Relaxed surfaces of Mg5TeSe3S (P3m1)

Miller indices refer to the conventional cell with roughly a = 3.9 Å, c = 47.8 Å. A slab's termination, or an adsorbate's site, needn't be the most stable one. Unless it was free, the lattice is the bulk crystal's, which may come from another functional.

A (0 1 -1 10) slab (60 Mg, 12 S, 36 Se and 12 Te atoms), relaxed in r2SCAN with the first 60 atoms held:
120
Lattice="3.9016 0 0 0 58.5376 0 0 0 23.2905" pbc="T T F"
Mg 1.951 10.735 9.919
Se 0 12.665 9.934
Mg 1.951 14.599 9.946
Te 0 8.616 10.038
Se 0 16.535 9.958
Mg 1.951 18.468 9.97
Se 0 20.403 9.982
Mg 1.951 22.337 9.994
Se 0 24.271 10.006
Mg 1.951 26.204 10.019
S 0 28.045 10.097
Mg 1.951 6.504 10.151
Mg 1.951 29.887 10.174
Te 0 4.391 10.266
S 0 31.726 10.253
Mg 1.951 33.566 10.332
Mg 1.951 2.278 10.38
S 0 35.406 10.41
Te 0 0.166 10.494
Mg 1.951 37.248 10.488
Se 0 39.182 10.5
Mg 1.951 41.115 10.513
Se 0 43.049 10.525
Mg 1.951 44.983 10.537
Se 0 46.917 10.55
Mg 1.951 48.852 10.561
Se 0 50.785 10.574
Mg 1.951 52.72 10.585
Se 0 54.654 10.597
Mg 1.951 56.585 10.612
Mg 0 12.685 12.678
Se 1.951 14.616 12.693
Mg 0 16.55 12.705
Se 1.951 18.485 12.717
Mg 0 20.419 12.729
Se 1.951 22.353 12.741
Te 1.951 10.566 12.797
Mg 0 24.287 12.753
Se 1.951 26.221 12.766
Mg 0 28.154 12.778
Mg 0 8.455 12.91
S 1.951 29.995 12.856
Mg 0 31.837 12.934
Te 1.951 6.341 13.025
S 1.951 33.676 13.013
Mg 0 4.228 13.139
Mg 0 35.517 13.091
S 1.951 37.357 13.17
Mg 0 39.199 13.247
Te 1.951 2.117 13.253
Se 1.951 41.132 13.26
Mg 0 43.065 13.272
Se 1.951 44.999 13.285
Mg 0 46.934 13.296
Se 1.951 48.867 13.309
Mg 0 50.802 13.321
Se 1.951 52.736 13.333
Mg 0 54.671 13.344
Mg 0 -0.002 13.371
Se 1.951 56.605 13.356
Te 1.951 6.475 7.007
Se 1.951 10.665 7.137
Se 1.951 14.593 7.149
Te 1.951 2.199 7.247
Mg 0 8.679 7.248
Se 1.951 18.505 7.172
Se 1.951 22.425 7.188
Mg 0 12.644 7.321
Mg 0 16.563 7.348
Mg 0 4.347 7.405
Mg 0 20.476 7.371
Mg 0 24.409 7.439
S 1.951 26.27 7.407
Te 1.951 56.536 7.422
Mg 0 0.103 7.641
Mg 0 28.122 7.635
S 1.951 29.964 7.563
S 1.951 33.618 7.727
Se 1.951 37.321 7.682
Se 1.951 41.152 7.71
Se 1.951 44.99 7.735
Mg 0 31.791 7.795
Se 1.951 48.822 7.757
Se 1.951 52.626 7.804
Mg 0 35.418 7.913
Mg 0 39.232 7.894
Mg 0 43.068 7.918
Mg 0 46.903 7.942
Mg 0 54.501 7.927
Mg 0 50.721 7.97
Mg 1.951 18.545 15.32
Mg 1.951 22.358 15.348
Mg 1.951 14.768 15.363
Mg 1.951 26.182 15.371
Mg 1.951 29.99 15.353
Se 0 16.641 15.486
Se 0 20.441 15.533
S 0 31.788 15.538
Mg 1.951 33.614 15.471
Mg 1.951 10.63 15.65
Se 0 24.265 15.557
Se 0 28.088 15.585
Mg 1.951 37.28 15.631
S 0 35.439 15.703
Mg 1.951 40.992 15.827
Mg 1.951 6.387 15.886
Te 0 12.733 15.869
S 0 39.131 15.859
Mg 1.951 44.92 15.895
Mg 1.951 48.824 15.918
Mg 1.951 52.722 15.943
Mg 1.951 2.057 16.043
Te 0 8.534 16.044
Mg 1.951 56.634 15.969
Se 0 42.973 16.078
Se 0 46.885 16.096
Se 0 50.783 16.12
Se 0 54.686 16.142
Se 0 0.072 16.154
Te 0 4.259 16.284

A (11-20) slab (90 Mg, 18 S, 54 Se and 18 Te atoms), relaxed in r2SCAN with the first 60 atoms held:
180
Lattice="6.7578 0 0 0 47.8012 0 0 0 24.074" pbc="T T F"
Mg 0 -0.003 11.062
Te 2.253 1.796 11.062
Mg 4.505 3.586 11.062
Te 0 5.377 11.062
Mg 2.253 7.169 11.062
Te 4.505 8.959 11.062
Mg 0 10.758 11.062
Se 2.253 12.326 11.062
Mg 4.505 13.898 11.062
Se 0 15.471 11.062
Mg 2.253 17.043 11.062
Se 4.505 18.616 11.062
Mg 0 20.188 11.062
Se 2.253 21.76 11.062
Mg 4.505 23.332 11.062
S 0 24.79 11.062
Mg 2.253 26.249 11.062
S 4.505 27.706 11.062
Mg 0 29.164 11.062
S 2.253 30.62 11.062
Mg 4.505 32.08 11.062
Se 0 33.652 11.062
Mg 2.253 35.223 11.062
Se 4.505 36.795 11.062
Mg 0 38.368 11.062
Se 2.253 39.94 11.062
Mg 4.505 41.513 11.062
Se 0 43.085 11.062
Mg 2.253 44.658 11.062
Se 4.505 46.231 11.062
Mg 3.379 -0.003 13.012
Te 5.631 1.796 13.012
Mg 1.126 3.586 13.012
Te 3.379 5.377 13.012
Mg 5.631 7.169 13.012
Te 1.126 8.959 13.012
Mg 3.379 10.758 13.012
Se 5.631 12.326 13.012
Mg 1.126 13.898 13.012
Se 3.379 15.471 13.012
Mg 5.631 17.043 13.012
Se 1.126 18.616 13.012
Mg 3.379 20.188 13.012
Se 5.631 21.76 13.012
Mg 1.126 23.332 13.012
S 3.379 24.79 13.012
Mg 5.631 26.249 13.012
S 1.126 27.706 13.012
Mg 3.379 29.164 13.012
S 5.631 30.62 13.012
Mg 1.126 32.08 13.012
Se 3.379 33.652 13.012
Mg 5.631 35.223 13.012
Se 1.126 36.795 13.012
Mg 3.379 38.368 13.012
Se 5.631 39.94 13.012
Mg 1.126 41.513 13.012
Se 3.379 43.085 13.012
Mg 5.631 44.658 13.012
Se 1.126 46.231 13.012
Te 0.001 5.376 6.467
Te 2.185 1.746 6.581
Te 4.574 9.006 6.58
Mg 4.457 3.565 7
Mg 2.303 7.19 7.001
Se 2.347 12.335 7.101
Se 0.048 15.44 7.137
Se 4.534 18.595 7.112
Se 2.286 21.784 7.129
Se 6.73 33.623 7.13
Se 4.487 36.807 7.109
Se 2.229 39.96 7.122
Se 6.713 43.114 7.138
Se 4.414 46.219 7.101
Mg 0.177 10.797 7.265
Mg 6.585 47.759 7.264
Mg 2.29 17.03 7.442
Mg 0.044 20.197 7.431
S 0.032 24.822 7.372
S 4.507 27.705 7.399
S 2.223 30.587 7.372
Mg 2.22 35.213 7.431
Mg 6.739 38.376 7.434
Mg 4.477 41.527 7.447
Mg 4.583 13.902 7.451
Mg 4.625 23.396 7.544
Mg 4.392 32.016 7.544
Mg 2.179 44.655 7.451
Mg 2.287 26.266 7.647
Mg 6.731 29.147 7.647
Mg 1.103 3.638 8.442
Mg 5.657 7.113 8.442
Mg 3.262 0.158 8.726
Mg 3.498 10.594 8.724
Te 3.379 5.376 8.829
Te 5.62 1.918 8.914
Te 1.138 8.835 8.914
Mg 5.658 17.028 8.935
Mg 3.398 20.171 8.91
Mg 5.619 35.236 8.912
Mg 3.364 38.378 8.927
Mg 1.101 41.53 8.94
Se 5.674 12.228 9.042
Mg 1.173 13.851 8.955
Mg 1.161 23.277 9.009
Mg 1.096 32.131 9.01
Mg 5.586 44.705 8.955
Se 1.085 46.326 9.043
Se 3.409 15.458 9.117
Se 1.146 18.609 9.104
Se 5.642 21.716 9.137
Mg 5.643 26.239 9.122
Mg 3.371 29.17 9.122
Se 3.372 33.692 9.139
Se 1.114 36.8 9.104
Se 5.616 39.947 9.11
Se 3.351 43.098 9.118
S 3.391 24.751 9.198
S 1.127 27.705 9.242
S 5.621 30.659 9.199
S 4.506 27.705 14.832
Se 2.263 21.716 14.937
S 0.012 24.751 14.876
S 2.242 30.659 14.875
Se 6.75 33.692 14.935
Se 2.295 12.228 15.032
Se 0.03 15.458 14.957
Se 4.525 18.609 14.97
Mg 2.264 26.239 14.952
Mg 6.749 29.17 14.952
Se 4.493 36.8 14.97
Se 2.237 39.947 14.964
Se 6.73 43.098 14.956
Se 4.464 46.326 15.031
Mg 4.552 13.851 15.119
Mg 2.28 17.028 15.139
Mg 4.54 23.277 15.065
Mg 4.474 32.131 15.064
Mg 6.742 38.378 15.147
Mg 4.48 41.53 15.134
Mg 2.208 44.705 15.119
Te 2.241 1.918 15.16
Te 0 5.376 15.245
Te 4.517 8.835 15.16
Mg 0.019 20.171 15.164
Mg 2.24 35.236 15.162
Mg 6.641 0.158 15.348
Mg 0.119 10.594 15.35
Mg 4.482 3.638 15.632
Mg 2.278 7.113 15.632
Mg 5.666 26.266 16.427
Mg 3.352 29.147 16.427
Mg 1.246 23.396 16.53
Mg 1.013 32.016 16.53
Mg 1.204 13.902 16.623
Mg 5.669 17.03 16.632
Mg 3.423 20.197 16.643
Mg 5.599 35.213 16.643
Mg 3.36 38.376 16.64
Mg 1.098 41.527 16.627
Mg 5.558 44.655 16.623
S 3.411 24.822 16.702
S 1.128 27.705 16.675
S 5.602 30.587 16.702
Mg 3.555 10.797 16.809
Mg 3.206 47.759 16.81
Se 3.427 15.44 16.937
Se 5.664 21.784 16.945
Se 3.351 33.623 16.944
Se 3.334 43.114 16.936
Se 5.726 12.335 16.973
Se 1.155 18.595 16.962
Se 1.108 36.807 16.965
Se 5.608 39.96 16.952
Se 1.035 46.219 16.973
Mg 1.078 3.565 17.074
Mg 5.682 7.19 17.073
Te 5.564 1.746 17.493
Te 1.195 9.006 17.494
Te 3.38 5.376 17.607

A (0 1 -1 10) slab (60 Mg, 12 S, 36 Se and 12 Te atoms), relaxed in r2SCAN with the first 30 atoms held:
120
Lattice="3.9016 0 0 0 58.5376 0 0 0 25.2776" pbc="T T F"
Mg 1.951 6.834 12.344
Se 0 8.765 12.359
Mg 1.951 10.699 12.371
Se 0 12.634 12.382
Mg 1.951 14.568 12.395
Se 0 16.502 12.407
Mg 1.951 18.436 12.419
Se 0 20.37 12.431
Mg 1.951 22.303 12.444
Te 0 4.715 12.463
S 0 24.144 12.522
Mg 1.951 2.604 12.576
Mg 1.951 25.986 12.599
Te 0 0.49 12.691
S 0 27.825 12.678
Mg 1.951 29.666 12.757
S 0 31.506 12.835
Mg 1.951 56.915 12.805
Mg 1.951 33.347 12.913
Se 0 35.281 12.925
Mg 1.951 37.214 12.938
Te 0 54.803 12.918
Se 0 39.148 12.95
Mg 1.951 41.082 12.962
Se 0 43.016 12.975
Mg 1.951 44.951 12.986
Se 0 46.885 12.999
Mg 1.951 48.82 13.01
Se 0 50.754 13.022
Mg 1.951 52.684 13.037
Te 0 54.617 6.456
Te 0 50.445 6.859
Mg 1.951 52.612 7.085
S 0 24.426 7.27
Se 0 31.602 7.359
Se 0 35.366 7.37
Se 0 39.144 7.402
Se 0 42.911 7.435
Se 0 46.63 7.438
Mg 1.951 25.828 7.48
S 0 28.002 7.471
Mg 1.951 48.487 7.54
Mg 1.951 33.402 7.603
Mg 1.951 37.223 7.622
Mg 1.951 29.575 7.652
Mg 1.951 41.023 7.656
Mg 1.951 44.785 7.681
Mg 0 54.893 9.214
Te 1.951 2.682 9.461
Mg 0 4.789 9.618
Se 1.951 6.812 9.597
Se 1.951 10.675 9.612
Se 1.951 14.564 9.622
Se 1.951 18.463 9.637
Mg 0 24.106 9.62
Mg 0 8.767 9.684
Mg 0 0.46 9.794
Mg 0 12.722 9.751
Mg 0 16.661 9.781
Mg 0 20.599 9.832
Mg 0 50.668 9.785
Te 1.951 56.977 9.785
S 1.951 22.233 9.926
Mg 0 27.74 9.927
Mg 0 31.445 10.032
Te 1.951 52.794 9.996
S 1.951 26.043 10.117
Mg 0 35.302 10.074
Mg 0 39.142 10.131
S 1.951 29.734 10.226
Mg 0 42.982 10.179
Mg 0 46.836 10.166
Se 1.951 48.777 10.212
Se 1.951 33.429 10.251
Se 1.951 37.237 10.257
Se 1.951 41.059 10.28
Se 1.951 44.898 10.305
Mg 0 8.822 14.98
Mg 0 24.142 15.041
Se 1.951 14.559 15.09
Mg 0 16.546 15.147
Se 1.951 18.402 15.123
Mg 0 20.352 15.135
Mg 0 12.71 15.187
Se 1.951 22.23 15.168
S 1.951 25.988 15.242
Mg 0 27.814 15.166
Mg 0 31.782 15.239
Mg 0 4.37 15.285
Se 1.951 10.644 15.301
S 1.951 29.737 15.445
Mg 0 0.257 15.547
Mg 0 35.382 15.472
Mg 0 39.198 15.545
Te 1.951 6.693 15.577
S 1.951 33.367 15.579
Mg 0 43.035 15.573
Mg 0 46.888 15.604
Mg 0 50.723 15.6
Mg 0 54.545 15.649
Te 1.951 2.539 15.849
Se 1.951 37.191 15.789
Se 1.951 41.066 15.783
Se 1.951 44.933 15.796
Se 1.951 48.797 15.833
Se 1.951 52.696 15.88
Te 1.951 56.87 16.02
Mg 1.951 14.764 17.694
Mg 1.951 18.461 17.718
Mg 1.951 22.138 17.742
Mg 1.951 25.711 17.684
Mg 1.951 29.018 17.694
Se 0 12.851 17.946
Mg 1.951 7.826 18.002
Mg 1.951 11.1 17.959
Se 0 16.547 17.952
Se 0 20.283 17.989
Se 0 24.014 18.043
S 0 27.643 18.007
Te 0 9.195 19.22

A (0001) slab (30 Mg, 6 S, 18 Se and 6 Te atoms), relaxed in r2SCAN with the first 50 atoms held:
60
Lattice="3.9016 0 0 0 6.7578 0 0 0 62.1212" pbc="T T F"
Mg 0 0 12.54
Mg 1.951 3.379 12.54
Se 0 2.253 14.108
Se 1.951 5.631 14.108
Mg 1.951 1.126 15.68
Mg 0 4.505 15.68
Se 0 0 17.254
Se 1.951 3.379 17.254
Mg 0 2.253 18.826
Mg 1.951 5.631 18.826
Se 1.951 1.126 20.399
Se 0 4.505 20.399
Mg 0 0 21.971
Mg 1.951 3.379 21.971
Se 0 2.253 23.543
Se 1.951 5.631 23.543
Mg 1.951 1.126 25.115
Mg 0 4.505 25.115
S 0 0 26.573
S 1.951 3.379 26.573
Mg 0 2.253 28.032
Mg 1.951 5.631 28.032
S 1.951 1.126 29.488
S 0 4.505 29.488
Mg 0 0 30.946
Mg 1.951 3.379 30.946
S 0 2.253 32.403
S 1.951 5.631 32.403
Mg 1.951 1.126 33.863
Mg 0 4.505 33.863
Se 0 0 35.434
Se 1.951 3.379 35.434
Mg 0 2.253 37.005
Mg 1.951 5.631 37.005
Se 1.951 1.126 38.578
Se 0 4.505 38.578
Mg 0 0 40.15
Mg 1.951 3.379 40.15
Se 0 2.253 41.722
Se 1.951 5.631 41.722
Mg 1.951 1.126 43.295
Mg 0 4.505 43.295
Se 0 0 44.867
Se 1.951 3.379 44.867
Mg 0 2.253 46.441
Mg 1.951 5.631 46.441
Se 1.951 1.126 48.013
Se 0 4.505 48.013
Mg 0 0 49.581
Mg 1.951 3.379 49.581
Te 0 0.378 7.074
Mg 1.951 6.038 8.679
Mg 0 2.065 9.137
Te 0 4.515 10.427
Te 1.951 1.122 10.932
Te 0 2.257 51.19
Te 1.951 5.621 51.694
Mg 1.951 1.314 52.984
Mg 0 4.098 53.443
Te 1.951 3.001 55.047

A (11-23) slab (90 Mg, 18 S, 54 Se and 18 Te atoms), relaxed in r2SCAN with the first 66 atoms held:
180
Lattice="6.7578 0 0 3.3789 48.1581 0 0 0 25.8566" pbc="T T F"
Te 1.126 8.181 10.868
S 6.758 24.132 10.855
Mg 2.253 25.581 11.033
Mg 7.884 40.968 10.951
Mg 3.379 9.967 11.086
Se 3.379 42.528 11.142
S 4.505 27.026 11.21
Se 5.631 11.523 11.277
Mg 5.631 44.09 11.333
Mg 6.758 28.473 11.387
Mg 1.126 13.084 11.468
Se 7.884 45.651 11.525
S 2.253 29.919 11.564
Se 3.379 14.646 11.659
Mg 4.505 31.368 11.741
Mg 3.379 47.207 11.715
Te 2.253 0.834 11.934
Mg 5.631 16.206 11.85
Se 6.758 32.928 11.932
Se 7.884 17.767 12.041
Mg 9.01 34.488 12.123
Mg 4.505 2.611 12.151
Mg 3.379 19.327 12.232
Se 4.505 36.048 12.314
Te 6.758 4.389 12.369
Se 5.631 20.888 12.424
Mg 6.758 37.609 12.505
Mg 2.253 6.168 12.587
Mg 7.884 22.448 12.615
Se 9.01 39.169 12.696
Te 4.505 7.944 12.804
S 3.379 23.895 12.792
Mg 4.505 40.731 12.888
Mg 6.758 9.73 13.023
Mg 5.631 25.344 12.969
S 7.884 26.789 13.146
Se 6.758 42.291 13.079
Se 2.253 11.286 13.213
Mg 3.379 28.236 13.323
Mg 9.01 43.853 13.27
Mg 4.505 12.847 13.404
S 5.631 29.682 13.5
Se 4.505 45.414 13.461
Se 6.758 14.409 13.596
Mg 7.884 31.131 13.678
Mg 6.758 46.97 13.651
Mg 2.253 15.969 13.787
Te 5.631 0.597 13.87
Se 3.379 32.691 13.869
Se 4.505 17.53 13.978
Mg 1.126 2.374 14.088
Mg 5.631 34.251 14.06
Mg 6.758 19.09 14.169
Te 3.379 4.152 14.305
Se 7.884 35.811 14.251
Se 2.253 20.651 14.36
Mg 3.379 37.372 14.442
Mg 5.631 5.931 14.523
Mg 4.505 22.211 14.551
Se 5.631 38.932 14.633
Te 1.126 7.707 14.741
S 6.758 23.658 14.728
Mg 7.884 40.494 14.824
Mg 2.253 25.107 14.905
Mg 3.379 9.493 14.959
Se 3.379 42.054 15.015
Se 3.676 43.141 7.087
Se 6.032 12.025 7.34
Te 2.177 1.317 7.49
Mg 3.936 10.746 7.526
S 4.966 27.344 7.548
Se 7.829 46.132 7.559
Se 3.492 15.099 7.754
Mg 2.951 26.2 7.847
Mg 5.726 44.45 7.8
Mg 1.339 13.619 7.93
S 2.398 30.282 7.892
Te 6.675 4.982 7.991
Mg 7.013 28.977 8.013
Se 6.786 33.306 8.01
Mg 9.985 47.555 7.992
Se 7.899 18.235 8.124
Mg 4.369 3.032 8.158
Mg 4.599 31.834 8.246
Te 4.449 8.276 8.263
Mg 5.706 16.661 8.256
Se 4.543 36.509 8.384
Se 5.554 21.374 8.545
Mg 3.34 19.728 8.638
Mg 9.143 35.038 8.551
Mg 2.088 6.622 8.722
Se 8.897 39.609 8.84
Mg 4.251 41.514 8.911
S 3.112 24.179 8.985
Mg 6.782 38.156 8.989
Mg 8.984 44.239 8.966
Mg 7.707 22.712 9.119
Mg 6.644 10.234 9.226
Se 2.332 11.673 9.258
S 7.99 27.168 9.289
Se 6.741 42.703 9.336
Mg 5.691 25.875 9.406
Mg 6.65 47.558 9.446
Mg 4.583 13.398 9.479
Mg 1.106 2.882 9.614
Mg 3.491 28.815 9.574
Se 4.478 45.984 9.588
Se 6.815 14.891 9.726
S 5.7 30.149 9.714
Mg 7.943 31.69 9.737
Te 5.595 1.206 9.822
Mg 2.285 16.473 9.812
Se 3.402 33.177 10.021
Mg 5.682 34.763 9.987
Se 4.52 17.993 10.075
Te 3.33 4.648 10.187
Mg 6.753 19.534 10.196
Mg 3.411 37.933 10.338
Mg 5.703 6.22 10.429
Se 7.884 36.242 10.391
Se 2.243 21.066 10.506
Mg 4.498 22.593 10.719
Se 5.579 39.411 10.818
S 4.546 26.553 14.921
Se 5.657 11.028 14.995
Mg 5.62 43.736 15.192
Mg 6.709 27.932 15.289
S 2.256 29.547 15.313
Se 7.887 45.225 15.445
Se 3.388 14.149 15.506
Mg 1.123 12.46 15.598
Mg 4.422 30.929 15.732
Se 6.734 32.507 15.793
Mg 5.629 15.693 15.948
Se 7.879 17.29 15.905
Mg 3.369 46.825 15.884
Te 2.284 0.417 15.978
Se 5.605 20.395 16.215
Mg 8.937 33.982 16.191
Se 4.437 35.584 16.191
Mg 3.36 18.89 16.325
S 3.378 23.501 16.414
Te 6.791 3.821 16.524
Mg 6.664 37.057 16.453
Se 8.934 38.753 16.638
Mg 4.578 40.24 16.586
Mg 4.56 2.034 16.693
Mg 5.817 24.72 16.74
Mg 3.361 27.761 16.661
S 8.026 26.469 16.778
Mg 9.186 43.568 16.835
Te 4.253 7.149 16.909
Mg 4.701 12.337 16.925
Mg 7.847 22.144 16.886
Se 2.543 10.839 17.126
Mg 7.677 30.535 17.117
Se 6.938 41.931 17.067
S 5.564 29.222 17.15
Se 4.587 44.871 17.35
Mg 2.297 15.524 17.354
Mg 6.741 46.53 17.411
Mg 1.736 8.428 17.521
Se 6.809 13.905 17.506
Mg 5.474 33.728 17.649
Mg 2.26 5.285 17.729
Mg 6.761 18.735 17.73
Se 3.313 32.236 17.787
Se 4.488 17.066 17.884
Mg 4.357 21.93 17.98
Mg 3.146 36.838 18.003
Mg 1.144 1.826 18.114
Se 7.73 35.395 18.18
Mg 7.278 39.804 18.223
Se 2.197 20.242 18.283
Te 9.053 47.997 18.27
S 6.326 23.231 18.516
Mg 5.552 5.437 18.565
Se 5.199 38.56 18.551
Te 3.472 3.194 19.07
Te 0.898 6.835 19.605
